Relaxed crystal structures

Li2SrSnS4 (I-42m), relaxed in r2SCAN+rVV10:
{"group": "I-42m", "cell": {"a": 6.674, "c": 7.914}, "sites": [["Sr", "2a", 0, 0, 0], ["Sn", "2b", 0, 0, 0.5], ["Li", "4d", 0, 0.5, 0.25], ["S", "8i", 0.2079, 0.2079, 0.3272]]}

Na2BaSnS4 (I-42d), relaxed in r2SCAN+rVV10:
{"group": "I-42d", "cell": {"a": 10.057, "c": 7.976}, "sites": [["Sn", "4a", 0, 0, 0], ["Ba", "4b", 0, 0, 0.5], ["Na", "8d", 0.7808, 0.25, 0.125], ["S", "16e", 0.1905, 0.0369, 0.1724]]}

Cs2MgSnS4 (C2), relaxed in r2SCAN+rVV10:
{"group": "C2", "cell": {"a": 7.669, "b": 12.064, "c": 6.189, "beta": 114.07}, "sites": [["Mg", "2a", 0, 0, 0], ["Sn", "2b", 0, 0.014, 0.5], ["Cs", "2a", 0, 0.3643, 0], ["Cs", "2b", 0, 0.6506, 0.5], ["S", "4c", 0.1927, 0.1142, 0.8504], ["S", "4c", 0.1936, 0.9013, 0.3647]]}

K2BaSnS4 (I-42m), relaxed in r2SCAN+rVV10:
{"group": "I-42m", "cell": {"a": 8.022, "c": 7.749}, "sites": [["Ba", "2a", 0, 0, 0], ["Sn", "2b", 0, 0, 0.5], ["K", "4d", 0, 0.5, 0.25], ["S", "8i", 0.1733, 0.1733, 0.3216]]}

Rb2MgSnS4 (C2), relaxed in r2SCAN+rVV10:
{"group": "C2", "cell": {"a": 8.255, "b": 10.777, "c": 6.304, "beta": 119.95}, "sites": [["Mg", "2a", 0, 0, 0], ["Sn", "2b", 0, 0.0279, 0.5], ["Rb", "2a", 0, 0.3834, 0], ["Rb", "2b", 0, 0.6459, 0.5], ["S", "4c", 0.1906, 0.1304, 0.8836], ["S", "4c", 0.193, 0.9016, 0.399]]}
